Relaxed structures: Cmcm HfSi2(010) on Cmcm ZrSi2(010)

1 cell of HfSi2(010) on 1 of ZrSi2(010), with [001] along [001]; the film is strained by +0.9% and +0.7% in the plane and −0.4% along its normal. The learned potential PET-MAD placed the film on the substrate, for up to three pairs of terminations. DFT then relaxed up to 6 Å on each side of the interface, with the rest of the substrate held and the rest of the film rigid, and the same atoms of each slab alone.

The interface (4 Hf, 16 Si and 4 Zr atoms), relaxed in r2SCAN+rVV10:
24
Lattice="3.6636 0 0 0 3.682 0 0 0 40.32" pbc="T T F"
Si 2.749 0.001 6.741
Si 0.911 1.836 6.74
Zr 2.746 1.838 8.914
Si 0.915 3.68 9.656
Si 2.748 0 11.214
Zr 0.916 1.841 12.009
Si 0.916 0 14.146
Si 2.748 1.841 14.148
Zr 2.748 0 16.29
Si 0.916 1.841 17.131
Si 2.748 1.84 18.669
Zr 0.917 3.682 19.31
Hf 2.749 1.84 21.412
Si 0.917 3.681 22.034
Si 2.749 3.681 23.576
Hf 0.917 1.84 24.36
Si 2.749 1.84 26.466
Si 0.917 3.681 26.465
Hf 2.749 3.681 28.561
Si 0.917 1.84 29.31
Si 2.748 1.838 30.886
Hf 0.916 3.679 31.525
Si 0.918 1.844 33.661
Si 2.745 3.679 33.669

The slab of Cmcm ZrSi2(010) alone (8 Si and 4 Zr atoms), relaxed in r2SCAN+rVV10:
12
Lattice="3.6636 0 0 0 3.682 0 0 0 25.6" pbc="T T F"
Si 2.749 0.001 6.577
Si 0.911 1.836 6.576
Zr 2.746 1.838 8.75
Si 0.915 3.68 9.492
Si 2.748 0 11.05
Zr 0.916 1.841 11.846
Si 0.916 0 13.982
Si 2.748 1.841 13.984
Zr 2.748 0 16.122
Si 0.916 1.841 17.011
Si 2.748 1.842 18.658
Zr 0.917 0.001 19.081

The strained slab of Cmcm HfSi2(010) alone (4 Hf and 8 Si atoms), relaxed in r2SCAN+rVV10:
12
Lattice="3.6636 0 0 0 3.682 0 0 0 25.6" pbc="T T F"
Hf 2.752 1.839 6.717
Si 0.92 3.68 6.798
Si 2.752 3.68 8.686
Hf 0.92 1.839 9.532
Si 2.752 1.839 11.634
Si 0.92 3.68 11.633
Hf 2.752 3.68 13.73
Si 0.92 1.839 14.478
Si 2.752 1.837 16.054
Hf 0.919 3.678 16.694
Si 0.921 1.843 18.83
Si 2.748 3.678 18.837

The interface (4 Hf, 16 Si and 4 Zr atoms), relaxed in r2SCAN+rVV10:
24
Lattice="3.6636 0 0 0 3.682 0 0 0 40.32" pbc="T T F"
Zr 2.744 3.681 6.767
Si 0.914 1.838 7.105
Si 2.747 1.84 8.792
Zr 0.915 3.68 9.7
Si 2.748 0 11.813
Si 0.916 1.841 11.811
Zr 2.748 1.841 13.949
Si 0.916 0 14.744
Si 2.749 0.001 16.262
Zr 0.918 1.841 17.069
Si 0.919 0.001 19.197
Si 2.751 1.842 19.2
Hf 2.752 0.001 21.309
Si 0.92 1.842 22.023
Si 2.753 1.843 23.577
Hf 0.921 0.002 24.291
Si 2.752 0.002 26.407
Si 0.92 1.843 26.405
Hf 2.752 1.843 28.502
Si 0.921 0.002 29.25
Si 2.752 0 30.827
Hf 0.919 1.841 31.466
Si 0.922 0.005 33.602
Si 2.749 1.84 33.609

The slab of Cmcm ZrSi2(010) alone (8 Si and 4 Zr atoms), relaxed in r2SCAN+rVV10:
12
Lattice="3.6636 0 0 0 3.682 0 0 0 25.6" pbc="T T F"
Zr 2.744 3.681 6.572
Si 0.914 1.838 6.91
Si 2.747 1.84 8.597
Zr 0.915 3.68 9.505
Si 2.748 0 11.618
Si 0.916 1.841 11.616
Zr 2.748 1.841 13.754
Si 0.916 0 14.549
Si 2.747 0 16.121
Zr 0.915 1.841 16.794
Si 0.915 0.001 19.05
Si 2.747 1.842 19.077

The interface (4 Hf, 16 Si and 4 Zr atoms), relaxed in r2SCAN+rVV10:
24
Lattice="3.6636 0 0 0 3.682 0 0 0 40.96" pbc="T T F"
Si 2.745 1.839 6.802
Zr 0.913 3.681 7.391
Si 2.746 0.001 9.508
Si 0.916 1.842 9.505
Zr 2.748 1.841 11.656
Si 0.916 0 12.451
Si 2.748 0 13.992
Zr 0.916 1.841 14.787
Si 0.915 0.001 16.918
Si 2.748 1.843 16.924
Zr 2.747 0.003 19.065
Si 0.915 1.845 19.839
Si 2.747 1.845 21.383
Hf 0.916 0.004 22.11
Si 2.748 0.005 24.212
Si 0.916 1.846 24.206
Hf 2.748 1.846 26.309
Si 0.916 0.004 27.057
Si 2.748 0.004 28.608
Hf 0.916 1.846 29.356
Si 0.913 0.007 31.462
Si 2.747 1.848 31.467
Hf 2.746 0.004 33.528
Si 0.915 1.846 34.214

The slab of Cmcm ZrSi2(010) alone (8 Si and 4 Zr atoms), relaxed in r2SCAN+rVV10:
12
Lattice="3.6636 0 0 0 3.682 0 0 0 25.92" pbc="T T F"
Si 2.745 1.839 6.53
Zr 0.913 3.681 7.118
Si 2.746 0.001 9.236
Si 0.916 1.842 9.232
Zr 2.748 1.841 11.383
Si 0.916 0 12.178
Si 2.748 0 13.719
Zr 0.916 1.841 14.514
Si 0.916 0 16.663
Si 2.748 1.841 16.674
Zr 2.748 0 18.797
Si 0.916 1.841 19.284

The strained slab of Cmcm HfSi2(010) alone (4 Hf and 8 Si atoms), relaxed in r2SCAN+rVV10:
12
Lattice="3.6636 0 0 0 3.682 0 0 0 25.92" pbc="T T F"
Si 2.753 1.845 6.721
Hf 0.922 0.004 7.228
Si 2.753 0.004 9.328
Si 0.922 1.845 9.319
Hf 2.753 1.845 11.436
Si 0.922 0.003 12.184
Si 2.754 0.003 13.735
Hf 0.922 1.845 14.483
Si 0.918 0.006 16.588
Si 2.752 1.847 16.594
Hf 2.751 0.003 18.654
Si 0.921 1.845 19.341
